Relaxed crystal structures

Cu2Mg(PO4)2 (P-1), relaxed in r2SCAN+U:
{"group": "P-1", "cell": {"a": 5.143, "b": 5.009, "c": 6.167, "alpha": 78.13, "beta": 89.94, "gamma": 64.58}, "sites": [["Mg", "1a", 0, 0, 0], ["Cu", "2i", 0.2927, 0.2518, 0.2924], ["P", "2i", 0.3382, 0.3969, 0.7784], ["O", "2i", 0.2481, 0.2323, -0.0144], ["O", "2i", 0.3533, 0.6326, 0.1796], ["O", "2i", 0.3465, 0.2132, 0.6042], ["O", "2i", 0.1204, 0.7317, 0.7158]]}

Cu3(PO4)2 (P-1), relaxed in r2SCAN+U:
{"group": "P-1", "cell": {"a": 4.859, "b": 5.299, "c": 6.184, "alpha": 72.44, "beta": 87.26, "gamma": 68.62}, "sites": [["Cu", "1a", 0, 0, 0], ["Cu", "2i", 0.2786, 0.2258, 0.3152], ["P", "2i", 0.3585, 0.3532, 0.7778], ["O", "2i", 0.2317, 0.2254, 0.0044], ["O", "2i", 0.332, 0.6527, 0.17], ["O", "2i", 0.3768, 0.1516, 0.6342], ["O", "2i", 0.1532, 0.6543, 0.6588]]}

CuMgP2O7 (P-1), relaxed in r2SCAN+U:
{"group": "P-1", "cell": {"a": 5.339, "b": 6.343, "c": 7.41, "alpha": 81.46, "beta": 88.09, "gamma": 71.79}, "sites": [["Cu", "2i", 0.2275, 0.3399, 0.3178], ["Mg", "2i", 0.169, 0.8424, 0.8538], ["P", "2i", 0.2699, 0.3029, 0.8788], ["P", "2i", 0.3213, 0.8099, 0.411], ["O", "2i", 0.1008, 0.1513, 0.9283], ["O", "2i", 0.1024, 0.5484, 0.8224], ["O", "2i", 0.1478, 0.0453, 0.331], ["O", "2i", 0.2011, 0.6297, 0.3912], ["O", "2i", 0.4062, 0.2288, 0.6935], ["O", "2i", 0.4063, 0.805, 0.6082], ["O", "2i", 0.4726, 0.2809, 0.0221]]}

CuMgP2O7 (P21/c), relaxed in r2SCAN+U:
{"group": "P2_1/c", "cell": {"a": 6.89, "b": 8.227, "c": 9.044, "beta": 112.56}, "sites": [["Mg", "4e", 0.2367, 0.9314, 0.1088], ["Cu", "4e", 0.7129, 0.4414, 0.8397], ["P", "4e", 0.9468, 0.7703, 0.7618], ["P", "4e", 0.5432, 0.7753, 0.4722], ["O", "4e", 0.7549, 0.8367, 0.6083], ["O", "4e", 0.3787, 0.766, 0.5477], ["O", "4e", 0.1278, 0.7598, 0.7027], ["O", "4e", 0.9844, 0.9034, 0.8855], ["O", "4e", 0.8946, 0.6084, 0.813], ["O", "4e", 0.4956, 0.9113, 0.3474], ["O", "4e", 0.5735, 0.6122, 0.4086]]}

Cu2Mg(PO4)2 (P-1), relaxed in r2SCAN+U:
{"group": "P-1", "cell": {"a": 8.089, "b": 5.2, "c": 7.68, "alpha": 90.48, "beta": 77.47, "gamma": 63.34}, "sites": [["Mg", "2i", 0.7302, 0.9634, 0.182], ["Cu", "2i", 0.0405, 0.2086, 0.2764], ["Cu", "2i", 0.5582, 0.26, 0.7445], ["P", "2i", 0.3144, 0.3506, 0.454], ["P", "2i", 0.8209, 0.3773, 0.9702], ["O", "2i", 0.8649, 0.2234, 0.1397], ["O", "2i", 0.3751, 0.2337, 0.6259], ["O", "2i", 0.0021, 0.6408, 0.1605], ["O", "2i", 0.5126, 0.6615, 0.6875], ["O", "2i", 0.251, 0.1412, 0.3769], ["O", "2i", 0.7413, 0.1884, 0.8906], ["O", "2i", 0.1534, 0.6578, 0.4952], ["O", "2i", 0.6696, 0.6943, 0.0252]]}
